Relaxed structures from a DFT study of amorphous Ru65Al35; melt-quenched

They can include metastable forms, forms that only their symmetry keeps from distorting, and reference structures, such as a clean host or a free molecule. Many lattices were held, and may come from another functional. Learned potentials proposed many of the starting structures, and made any amorphous part.

A cell of the glass (49 Al and 91 Ru atoms), relaxed in PBEsol with its volume free:
140
Lattice="12.4698 0 0 0 12.4698 0 0 0 12.4698" pbc="T T T"
Al 1.754 8.73 0.095
Ru 11.545 9.677 0.087
Ru 6.508 11.242 0.057
Al 1.635 3.816 0.246
Ru 11.665 5.044 0.201
Al 4.37 7.505 0.193
Ru 9.209 10.931 0.159
Ru 3.839 2.328 0.326
Al 7.973 4.503 0.313
Al 1.54 1.149 0.399
Ru 6.411 2.547 0.385
Al 5.092 4.779 0.41
Ru 9.525 6.587 0.518
Ru 6.878 6.723 0.456
Al 8.044 0.698 0.709
Ru 2.004 6.24 0.754
Ru 12.111 7.481 1.016
Al 7.288 9.036 1.111
Ru 12.258 2.561 1.486
Ru 5.419 0.464 1.741
Al 9.951 8.826 1.883
Al 2.885 11.166 1.896
Ru 5.285 10.098 1.986
Al 10.302 4.064 2.072
Ru 10.981 11.16 2.101
Al 10.27 1.211 2.205
Ru 3.218 8.59 2.186
Ru 0.755 9.846 2.239
Ru 8.076 2.839 2.312
Ru 2.779 3.784 2.435
Al 0.416 4.959 2.366
Ru 5.104 2.911 2.509
Ru 6.551 5.036 2.471
Ru 8.258 11.033 2.502
Ru 0.659 0.066 2.568
Al 3.636 6.134 2.558
Ru 8.274 7.104 2.676
Ru 3.12 1.151 2.761
Ru 10.936 6.446 3.004
Ru 5.658 7.561 2.962
Ru 1.245 7.134 3.301
Al 0.974 2.594 3.595
Ru 7.757 0.889 3.656
Ru 8.878 4.944 3.831
Ru 6.067 11.463 3.826
Al 11.92 8.626 3.922
Al 7.291 9.148 4
Al 9.895 11.944 4.178
Ru 5.21 1.262 4.273
Ru 4.529 4.701 4.314
Ru 9.734 9.466 4.314
Ru 4.577 9.444 4.365
Ru 11.544 1.25 4.478
Ru 11.576 4.047 4.491
Al 2.041 9.207 4.516
Ru 6.811 3.361 4.561
Ru 12.353 11.052 4.555
Al 3.631 11.763 4.618
Al 9.369 2.626 4.729
Ru 1.572 5.038 4.657
Al 6.855 6.051 4.793
Ru 1.568 0.487 4.957
Ru 3.024 2.675 4.973
Al 4.002 7.021 5.083
Al 9.481 7.203 5.129
Ru 11.987 6.576 5.465
Ru 7.974 11.267 5.583
Ru 6.18 8.152 6.021
Al 6.917 1.176 6.144
Ru 0.714 2.532 6.166
Al 10.008 4.92 6.187
Ru 5.541 10.966 6.224
Al 4.979 3.111 6.332
Ru 1.861 7.175 6.295
Al 10.624 10.624 6.428
Ru 1.863 10.839 6.374
Al 9.557 0.523 6.548
Ru 2.994 4.865 6.6
Ru 12.428 8.958 6.559
Ru 12.178 0.262 6.745
Ru 4.256 0.691 6.793
Ru 5.511 5.551 6.807
Ru 3.955 8.963 6.84
Al 8.43 9.052 6.772
Al 7.579 3.78 6.874
Ru 10.694 2.694 7.011
Ru 0.152 4.825 7.045
Ru 8.12 6.428 7.17
Ru 2.786 2.676 7.852
Ru 10.603 6.666 7.906
Al 1.954 0.305 8.036
Al 3.956 11.083 8.15
Ru 3.563 6.831 8.216
Ru 2.01 9.137 8.349
Ru 6.371 9.791 8.346
Ru 8.504 1.72 8.393
Ru 9.07 11.127 8.352
Al 6.71 12.268 8.388
Ru 5.907 2.228 8.48
Ru 0.163 10.879 8.536
Ru 9.24 4.448 8.633
Al 0.517 7.195 8.611
Al 6.186 7.333 8.564
Al 10.85 9.063 8.637
Al 0.31 2.577 8.698
Ru 10.963 0.495 8.803
Al 4.299 4.444 8.798
Ru 1.794 4.969 8.962
Ru 6.745 4.774 9.099
Ru 8.552 8.292 9.155
Ru 11.752 4.913 9.53
Ru 4.022 0.973 9.657
Al 4.349 8.896 9.742
Ru 10.384 2.608 9.831
Ru 2.453 10.944 10.121
Ru 5.243 11.193 10.336
Al 0.626 0.277 10.45
Al 7.831 10.687 10.396
Ru 2.231 2.657 10.465
Ru 0.351 9.134 10.456
Al 10.799 11.047 10.492
Ru 7.847 2.985 10.631
Ru 7.934 6.335 10.578
Ru 10.916 7.256 10.594
Ru 2.643 7.423 10.556
Ru 9.042 0.575 10.747
Ru 5.178 3.228 10.732
Ru 5.307 6.197 10.663
Ru 6.32 0.927 10.88
Al 9.838 4.821 11.076
Al 3.142 5.03 11.135
Ru 6.475 8.652 11.108
Al 0.655 6.266 11.155
Al 12.218 2.746 11.433
Al 9.117 8.637 11.613
Al 3.754 12.415 12.079
Ru 3.969 9.916 12.217
Ru 1.257 11.199 12.38
Ru 11.263 0.217 12.454
Ru 9.827 2.538 12.466

A cell of the glass (49 Al and 91 Ru atoms), relaxed in PBEsol with its volume free:
140
Lattice="12.4878 0 0 0 12.4878 0 0 0 12.4878" pbc="T T T"
Ru 8.07 10.119 0.013
Ru 3.771 12.103 0.028
Ru 1.263 10.849 0.119
Al 11.174 4.149 0.159
Ru 2.58 5.797 0.219
Ru 3.882 7.861 0.154
Ru 6.343 7.895 0.287
Al 1.142 0.903 0.375
Al 7.277 5.592 0.369
Al 11.306 9.929 0.409
Ru 11.165 1.751 0.675
Al 3.353 3.457 0.727
Al 6.235 3.156 0.831
Ru 6.842 12.424 0.92
Ru 8.827 3.457 1.204
Ru 0.335 5.664 1.246
Ru 9.774 6.041 1.237
Al 3.287 9.875 1.348
Al 4.788 5.872 1.577
Ru 4.53 1.417 1.704
Ru 9.191 8.425 1.718
Al 0.748 3.141 1.897
Ru 11.797 12.026 1.928
Al 11.785 7.679 1.966
Al 9.389 10.96 2.047
Ru 9.131 0.948 2.115
Al 6.775 9.631 2.076
Ru 2.049 7.635 2.253
Al 0.885 10.036 2.437
Ru 2.411 12.176 2.399
Al 5.025 11.668 2.495
Ru 11.023 4.295 2.748
Ru 7.439 7.119 2.735
Ru 7.266 4.695 2.797
Ru 2.432 4.867 2.758
Ru 4.778 8.117 2.837
Ru 6.984 1.844 2.968
Ru 4.946 3.75 2.966
Al 11.215 1.836 3.173
Ru 11.007 9.568 3.297
Ru 2.888 2.295 3.406
Ru 7.532 11.774 3.423
Ru 0.304 5.953 3.805
Ru 9.042 3.353 3.906
Ru 3.125 9.816 3.955
Al 5.32 5.964 4.136
Al 8.52 9.364 4.151
Al 10.657 11.917 4.239
Ru 0.565 3.317 4.329
Ru 5.674 10.097 4.33
Al 0.978 0.794 4.357
Al 10.548 7.358 4.447
Al 0.594 8.418 4.394
Ru 8.672 5.743 4.606
Al 2.598 6.721 4.568
Ru 3.768 12.435 4.562
Ru 8.813 1.094 4.828
Al 5.228 1.955 4.786
Ru 0.66 10.864 4.791
Ru 6.773 7.726 5.106
Ru 3.603 4.405 5.213
Ru 11.045 4.916 5.226
Ru 6.608 3.971 5.299
Ru 6.482 12.306 5.535
Al 4.475 8.139 5.732
Al 11.007 2.388 5.766
Ru 2.971 2.053 5.88
Al 11.007 9.739 5.887
Ru 8.807 11.153 5.955
Ru 1.149 4.796 6.171
Ru 2.198 9.137 6.291
Ru 0.028 6.974 6.415
Al 4.192 10.7 6.371
Ru 11.71 12.47 6.446
Ru 9.04 3.653 6.636
Ru 8.795 8.459 6.553
Ru 6.661 9.95 6.638
Ru 2.059 12.237 6.569
Al 7.214 1.964 6.738
Ru 5.286 5.808 6.719
Al 7.715 5.908 6.803
Ru 0.797 2.14 6.897
Ru 10.14 6.47 7.041
Ru 2.792 6.54 7.111
Ru 4.778 0.481 7.296
Al 9.436 0.609 7.344
Ru 4.987 2.966 7.36
Ru 0.38 10.446 7.469
Al 11.548 4.313 7.629
Ru 2.863 3.984 7.823
Al 6.382 7.825 8.035
Ru 7.22 12.102 8
Ru 11.059 8.82 8.259
Ru 11.098 2.014 8.388
Al 3.68 8.57 8.378
Ru 8.753 10.188 8.434
Ru 6.829 4.242 8.457
Al 1.09 8.094 8.518
Al 2.651 10.956 8.623
Al 0.49 0.323 8.724
Al 2.987 1.447 8.654
Ru 1.038 5.468 8.723
Ru 9.177 5.219 8.912
Ru 5.48 10.204 8.886
Ru 11.002 11.312 8.868
Al 4.572 5.715 9.034
Al 8.926 7.732 9.066
Ru 6.578 1.672 9.272
Al 8.931 2.766 9.304
Ru 1.082 2.86 9.39
Al 11.362 6.713 9.442
Ru 9.183 0.311 9.853
Ru 4.587 12.281 9.943
Ru 4.829 3.303 9.984
Ru 11.336 4.268 10.116
Ru 7.137 6.371 10.221
Ru 0.288 9.849 10.228
Ru 2.746 7.11 10.251
Ru 7.315 9.226 10.296
Ru 2.683 4.484 10.475
Al 5.135 7.993 10.502
Ru 1.93 12.204 10.644
Ru 10.034 9.808 10.662
Al 11.52 1.835 10.774
Ru 7.128 11.986 10.82
Ru 3.159 9.898 10.896
Ru 7.136 3.717 11.012
Ru 3.055 1.908 11.195
Al 0.548 5.813 11.214
Ru 11.75 11.907 11.278
Al 9.276 5.075 11.37
Ru 4.97 5.423 11.523
Ru 5.584 1.405 11.624
Al 8.778 7.7 11.781
Al 8.33 1.726 11.949
Ru 11.28 7.563 11.942
Ru 0.936 3.344 11.966
Al 5.495 10.316 11.964
Al 1.268 8.289 12.26
Ru 9.565 12.13 12.352

A cell of the glass (49 Al and 91 Ru atoms), relaxed in PBEsol with its volume free:
140
Lattice="12.4688 0 0 0 12.4688 0 0 0 12.4688" pbc="T T T"
Ru 8.748 8.557 0.042
Ru 11.279 2.147 0.066
Al 8.857 6.012 0.121
Ru 1.43 6.441 0.119
Ru 11.362 7.112 0.088
Ru 1.976 2.222 0.163
Ru 0.124 10.957 0.169
Ru 9.029 11.191 0.209
Ru 6.663 2.387 0.29
Ru 4.591 10.715 0.339
Ru 6.531 6.918 0.631
Ru 6.948 9.968 1.091
Ru 0.465 3.819 1.294
Al 2.275 10.062 1.29
Ru 2.553 -0.001 1.477
Al 2.909 4.516 1.512
Al 5.963 4.535 1.509
Ru 10.576 4.729 1.47
Al 8.342 1.243 1.623
Al 4.324 1.843 1.584
Ru 0.456 8.517 1.556
Al 10.617 9.649 1.578
Al 0.314 0.995 1.764
Ru 10.498 12.387 1.756
Al 5.009 8.536 1.891
Ru 6.042 12.447 1.957
Al 0.036 6.128 2.303
Ru 8.249 3.772 2.367
Ru 10.199 7.286 2.422
Al 10.536 2.42 2.636
Ru 7.799 6.462 2.569
Ru 0.116 11.019 2.645
Ru 4.418 6.223 2.654
Al 2.373 7.57 2.73
Al 8.198 11.377 2.75
Al 4.084 11.107 2.87
Ru 2.079 2.577 2.966
Ru 6.505 2.227 3.254
Al 8.462 8.88 3.444
Ru 6.176 10.06 3.64
Al 4.396 3.698 3.656
Ru 12.214 3.924 3.778
Ru 4.053 1.088 3.949
Al 9.863 5.135 3.867
Al 11.923 8.68 3.854
Ru 1.952 9.783 3.968
Ru 10.292 10.855 3.997
Al 1.849 12.437 4.045
Ru 9.028 0.86 4.122
Ru 6.556 4.857 4.085
Al 2.055 5.008 4.125
Ru 11.806 0.703 4.211
Ru 6.571 7.521 4.489
Al 6.393 12.447 4.502
Al 4.201 8.667 4.57
Ru 12.168 6.334 4.755
Ru 8.167 3.238 5.106
Al 4.537 6.087 5.191
Ru 9.888 7.653 5.185
Al 12.395 10.856 5.221
Al 0.968 2.432 5.252
Ru 2.235 7.148 5.347
Ru 4.16 11.192 5.299
Ru 8.12 10.925 5.415
Al 10.47 2.276 5.624
Ru 5.637 2.102 5.664
Ru 3.162 3.34 5.735
Al 8.175 5.747 5.867
Ru 10.595 4.597 6.209
Ru 0.283 8.562 6.321
Ru 5.843 9.628 6.31
Ru 10.351 12.257 6.368
Ru 3.359 0.82 6.453
Ru 0.929 4.748 6.462
Al 7.945 8.394 6.502
Al 2.154 10.386 6.502
Ru 8.074 1.044 6.559
Al 5.962 4.333 6.585
Al 10.319 9.722 6.638
Al 0.417 0.466 6.657
Ru 5.902 12.297 6.969
Ru 6.127 6.807 7.136
Al 11.233 6.831 7.128
Ru 3.539 5.495 7.401
Al 3.852 8.073 7.379
Ru 12.384 10.818 7.685
Ru 1.705 2.197 7.799
Ru 8.715 3.57 7.787
Al 7.89 10.921 7.829
Ru 4.135 3.029 7.939
Al 11.801 2.987 7.898
Al 1.364 6.851 7.889
Ru 4.163 10.58 7.971
Ru 6.434 2.199 8.141
Ru 8.927 6.477 8.095
Al 9.545 1.052 8.584
Al 4.306 0.544 8.764
Ru 1.814 9.25 8.784
Ru 6.813 4.961 8.882
Ru 11.159 5.071 8.92
Ru 11.709 8.543 8.932
Ru 6.304 9.05 8.861
Ru 1.972 12.115 8.903
Ru 11.999 0.697 8.991
Ru 1.78 4.446 8.999
Al 9.021 8.763 8.995
Ru 10.116 10.999 9.062
Ru 7.345 0.259 9.431
Al 5.257 6.842 9.553
Ru 4.275 4.586 9.899
Ru 3.984 8.994 9.932
Ru 2.904 2.291 10.11
Ru 8.942 4.897 10.144
Ru 2.724 6.783 10.149
Al 0.121 10.719 10.056
Ru 7.718 2.761 10.153
Ru 10.353 2.767 10.152
Ru 0.255 6.323 10.252
Ru 5.277 11.197 10.283
Al 10.224 7.081 10.427
Ru 0.408 2.747 10.522
Ru 7.611 7.176 10.506
Al 7.859 10.404 10.55
Ru 5.51 1.658 10.572
Ru 1.016 0.399 11.242
Ru 2.465 10.656 11.182
Al 10.94 12.379 11.228
Ru 0.774 8.556 11.339
Ru 10.703 9.587 11.342
Ru 6.517 4.797 11.421
Ru 2.068 4.448 11.467
Ru 8.861 1.102 11.617
Al 11.441 4.656 11.616
Al 5.855 8.789 11.582
Al 3.688 0.38 11.697
Ru 4.351 3.332 12.112
Ru 6.728 12.177 12.06
Al 4.285 5.991 12.195
Ru 8.977 3.47 12.355
Ru 3.263 8.272 12.402
